Relaxed structures: Fm-3m KH(110) on I-42d CuGaSe2(110)

2 cells of KH(110) on 1 of CuGaSe2(110), with [1-12] along [1-11]; the film is strained by −0.5% and −1.8% in the plane and +0.7% along its normal. The learned potential PET-MAD placed the film on the substrate, for up to three pairs of terminations. DFT then relaxed up to 6 Å on each side of the interface, with the rest of the substrate held and the rest of the film rigid, and the same atoms of each slab alone.

The interface (12 Cu, 12 Ga, 20 H, 20 K and 24 Se atoms), relaxed in r2SCAN+rVV10:
88
Lattice="6.7912 0 0 -2.1829 6.4309 0 0 0 56" pbc="T T F"
Se 3.39 2.473 7.189
Se -1.146 5.7 7.531
Ga 3.076 0.388 8.109
Cu 5.298 3.41 8.135
Cu 2.5 3.028 9.331
Ga 6.724 0.004 9.528
Se 0.098 2.423 9.544
Se 2.306 5.522 9.539
Se 3.437 2.401 11.475
Ga -1.067 3.226 11.499
Se -1.071 5.647 11.519
Cu 1.205 6.423 11.484
Cu 0 0 13.478
Se 0.021 2.399 13.493
Ga 2.304 3.215 13.478
Se 2.343 5.639 13.462
Se -1.07 5.615 15.44
Ga 3.396 0 15.456
Se 3.435 2.424 15.471
Cu -1.091 3.215 15.456
Ga 0 0 17.433
Se 0.039 2.424 17.418
Cu 2.304 3.215 17.433
Se 2.326 5.615 17.449
Cu 3.396 0 19.411
Se 3.417 2.399 19.396
Ga -1.091 3.215 19.411
Se -1.052 5.639 19.427
Cu 0 0 21.389
Se 0.021 2.399 21.404
Ga 2.304 3.215 21.389
Se 2.343 5.639 21.374
Ga 3.396 0 23.367
Se 3.435 2.424 23.382
Cu -1.091 3.215 23.367
Se -1.07 5.615 23.352
Se 0.061 2.427 25.286
Se 2.338 5.596 25.334
Ga 0.004 0.002 25.366
Cu 2.328 3.203 25.364
Ga -1.089 3.244 27.239
Se 3.459 2.328 27.291
Cu 1.205 6.35 27.281
Se -1.077 5.654 27.404
Se 0.065 2.384 29.155
Ga 2.317 3.281 29.171
Se 2.318 5.617 29.244
Cu 4.598 6.378 29.468
H 2.731 2.786 30.672
H -1.907 6.336 31.052
K 4.722 1.487 31.246
K 0.016 4.839 31.16
K 3.457 4.81 32.7
K 1.201 1.607 32.815
H -1.069 3.199 33.039
H 1.241 6.419 33.064
H 0.008 0.002 34.811
H 2.323 3.22 34.785
K 0.062 4.826 34.936
K 4.566 1.605 34.957
H 3.405 0.002 36.879
K 1.162 1.609 36.879
H -1.082 3.217 36.879
K 3.466 4.825 36.879
H 0.01 0.002 38.88
K 4.557 1.609 38.88
H 2.314 3.217 38.88
K 0.07 4.825 38.88
H 3.405 0.002 40.882
K 1.162 1.609 40.882
H -1.082 3.217 40.882
K 3.466 4.825 40.882
H 0.01 0.002 42.883
K 4.557 1.609 42.883
H 2.314 3.217 42.883
K 0.07 4.825 42.883
H 3.4 0.006 44.832
H -1.087 3.221 44.832
K 1.148 1.609 44.885
K 3.452 4.824 44.885
K 4.567 1.618 46.868
K 0.08 4.834 46.868
H 2.309 3.214 46.958
H -2.179 6.429 46.958
H 3.41 0.014 48.714
H -1.077 3.23 48.714
K 1.161 1.608 48.85
K 3.465 4.824 48.85

The strained slab of Fm-3m KH(110) alone (20 H and 20 K atoms), relaxed in r2SCAN+rVV10:
40
Lattice="6.7912 0 0 -2.1829 6.4309 0 0 0 32" pbc="T T F"
K 4.556 1.602 7.055
K 0.069 4.817 7.055
H 0.009 0.003 7.173
H 2.313 3.218 7.173
H -1.086 3.208 8.938
H 1.218 6.424 8.938
K 1.165 1.607 9.01
K 3.469 4.822 9.01
K 4.561 1.604 10.994
H 2.312 3.209 11.039
K 0.074 4.819 10.994
H -2.175 6.425 11.039
K 1.165 1.601 12.974
H -1.079 3.208 12.974
K 3.469 4.816 12.974
H 1.226 6.424 12.974
K 4.561 1.601 14.976
H 2.317 3.208 14.976
K 0.073 4.816 14.976
H -2.17 6.424 14.976
K 1.165 1.601 16.977
H -1.079 3.208 16.977
K 3.469 4.816 16.977
H 1.226 6.424 16.977
K 4.561 1.601 18.978
H 2.317 3.208 18.978
K 0.073 4.816 18.978
H -2.17 6.424 18.978
H -1.084 3.212 20.927
H 1.22 6.428 20.927
K 1.151 1.6 20.98
K 3.455 4.815 20.98
K 4.57 1.61 22.963
K 0.083 4.825 22.963
H 2.312 3.205 23.052
H -2.175 6.42 23.052
H 3.413 0.005 24.809
H -1.074 3.221 24.809
K 1.164 1.599 24.945
K 3.468 4.815 24.945
